Relaxed structures: amorphous In40Ga38Zn22 oxide

A learned potential made each cell by melting and quenching, and DFT then relaxed it at 0 K.

A cell of the glass, with its volume free (Ga15In17O57Zn9), relaxed in r2SCAN+rVV10:
98
Lattice="10.6315 0 0 0 10.6315 0 0 0 10.6315" pbc="T T T"
O 9.502 5.072 0.019
O 2.032 1.057 0.086
O 7.148 2.248 0.058
O 3.934 3.022 0.388
Ga 2.957 10.216 0.744
O 7.138 10.276 0.784
In 5.494 1.44 0.914
O 0.394 7.461 1.024
O 10.089 10.303 1.019
O 0.614 2.966 1.157
Ga 2.397 2.392 1.437
Zn 6.722 6.358 1.364
O 5.695 8.087 1.438
Ga 9.814 6.111 1.526
O 3.079 6.092 1.67
In 4.571 4.43 1.847
O 8.373 7.144 1.867
O 3.603 0.96 2.128
Zn 10.387 1.491 2.063
O 2.532 9.21 2.278
In 7.449 9.018 2.482
O 5.759 2.723 2.569
In 0.449 9.167 2.618
Zn 4.245 7.401 2.725
O 2.712 3.642 2.92
O 5.681 5.754 2.911
O 10.216 5.109 3.088
O 0.946 0.604 3.336
O 8.992 1.887 3.332
In 1.684 5.568 3.327
Ga 3.364 10.434 3.614
O 9.24 9.36 3.671
O 6.629 10.552 3.77
O 0.667 7.483 3.932
Ga 5.91 1.642 4.018
O 4.368 8.908 4.005
In 8.993 3.677 4.247
O 7.184 7.663 4.192
O 3.242 6.499 4.297
Zn 3.267 2.954 4.632
In 9.222 7.351 4.609
Zn 6.281 5.849 4.723
In 8.422 0.391 4.806
O 4.248 1.204 4.783
Zn 2.348 8.157 4.952
Ga 0.939 0.715 5.174
O 4.746 4.133 5.247
O 8.189 5.343 5.27
O 2.355 10.11 5.254
O 7.074 2.172 5.361
In 5.857 8.746 5.381
O 1.972 2.089 5.853
O 1.618 5.122 6.118
O 10.04 0.415 6.184
O 9.67 3.253 6.201
In 3.678 5.761 6.221
O 7.675 9.502 6.346
O 5.539 6.837 6.372
O 10.075 7.669 6.482
Ga 3.556 0.62 6.605
In 5.702 3.141 6.802
Zn 0.884 3.47 6.816
O 2.527 7.555 6.799
O 5.026 10.066 6.831
Ga 8.606 4.805 7.062
Ga 0.805 6.525 7.161
In 9.459 9.378 7.549
Zn 8.939 1.994 7.567
O 4.234 2.017 7.728
O 7.474 3.414 7.785
Ga 6.558 10.045 7.815
O 10.212 5.227 7.934
O 2.468 10.384 7.917
O 4.542 4.779 7.987
O 7.911 0.492 8.385
O 7.675 5.86 8.421
Ga 2.632 8.556 8.415
O 1.375 2.648 8.565
In 5.678 6.529 8.619
O 1.013 7.41 8.819
O 6.387 8.579 8.94
Ga 1.427 0.844 8.999
O 10.482 10.552 9.025
In 3.302 3.487 9.056
Zn 9.373 6.552 9.203
O 3.889 7.461 9.347
O 9.159 8.404 9.444
O 9.466 2.632 9.454
In 7.639 4.048 9.861
O 1.818 4.773 9.922
Ga 0.26 3.713 10.051
Ga 0.072 8.991 10.289
O 1.988 9.062 10.262
In 8.651 0.764 10.351
In 2.218 6.737 10.538
O 4.581 10.463 10.479
O 6.015 5.236 10.621
Ga 5.836 9.129 10.58

A cell of the glass, with its volume free (Ga15In17O57Zn9), relaxed in r2SCAN+rVV10:
98
Lattice="10.7016 0 0 0 10.7016 0 0 0 10.7016" pbc="T T T"
O 8.847 5.726 0.13
O 0.914 4.899 0.161
In 2.107 8.37 0.526
Zn 8.118 0.029 0.571
O 0.874 1.677 0.765
O 3.917 2.137 0.813
In 7.931 7.511 0.779
Ga 9.967 2.524 0.977
O 6.397 3.178 1.046
O 6.204 6.392 1.012
O 0.201 7.874 1.223
O 2.803 10.164 1.574
O 8.644 1.46 1.72
In 10.366 5.801 1.725
O 8.507 9.282 1.707
In 2.643 5.057 1.807
O 3.057 7.134 1.903
Ga 4.789 3.229 2.056
O 5.744 8.99 2.198
O 9.902 3.815 2.334
In 1.88 1.103 2.486
In 5.05 7.019 2.698
O 8.939 6.989 2.728
Ga 10.001 8.618 2.723
O 4.573 4.911 2.825
In 7.567 2.75 2.9
O 2.542 3.131 2.951
O 1.184 5.587 3.257
In 4.177 9.838 3.273
Zn 7.211 9.426 3.375
O 5.475 2.295 3.502
O 0.176 1.525 3.622
In 0.666 3.61 3.984
O 0.721 8.731 3.966
O 7.624 4.426 4.097
Zn 2.008 7.258 4.054
O 3.073 0.617 4.185
O 8.947 9.648 4.233
O 3.819 8.017 4.34
Zn 8.247 6.295 4.372
O 6.35 6.901 4.421
Ga 9.572 0.699 4.593
Zn 5.849 4.98 4.714
O 8.052 1.721 4.753
In 3.81 2.566 4.801
O 5.874 9.982 4.825
Zn 1.745 0.475 5.629
O 10.305 4.207 5.644
O 4.231 4.48 5.626
O 9.539 6.899 5.638
O 1.883 2.545 5.717
Zn 6.708 0.732 5.811
Zn 8.338 3.594 5.8
In 10.296 8.788 5.765
In 5.456 8.207 5.893
O 10.606 0.186 6.064
O 1.559 6.458 6.109
O 5.071 1.824 6.468
O 6.818 4.699 6.634
Ga 3.147 5.67 6.582
Ga 10.566 5.756 6.691
O 2.796 10.171 6.903
O 4.202 7.092 7.123
O 7.223 7.824 7.075
In 0.455 2.786 7.204
O 9.113 2.641 7.264
O 7.546 0.078 7.455
Ga 4.241 0.486 7.474
In 5.229 3.759 7.692
Ga 7.39 6.106 7.734
O 10.011 8.929 7.88
O 5.062 9.612 8.016
O 3.31 4.534 8.068
O 9.172 5.76 8.089
Ga 8.137 9.144 8.082
In 3.072 8.5 8.232
O 0.698 4.654 8.255
O 0.953 1.332 8.556
In 8.206 1.661 8.735
Ga 0.13 10.368 8.789
O 4.044 1.46 9.028
O 6.456 2.8 9.117
O 6.213 5.546 9.119
Ga 2.198 5.271 9.434
O 1.992 7.115 9.352
Ga 9.986 4.853 9.548
O 1.756 9.794 9.634
O 9.266 0.133 9.689
O 7.386 8.545 9.711
Ga 5.724 9.391 9.757
O 9.182 3.212 10.102
O 4.393 8.144 10.13
In 2.356 1.13 10.151
Ga 4.997 6.368 10.297
Ga 5.402 1.885 10.389
O 6.287 0.264 10.539
Zn 7.275 4.417 10.524
O 3.694 5.089 10.654
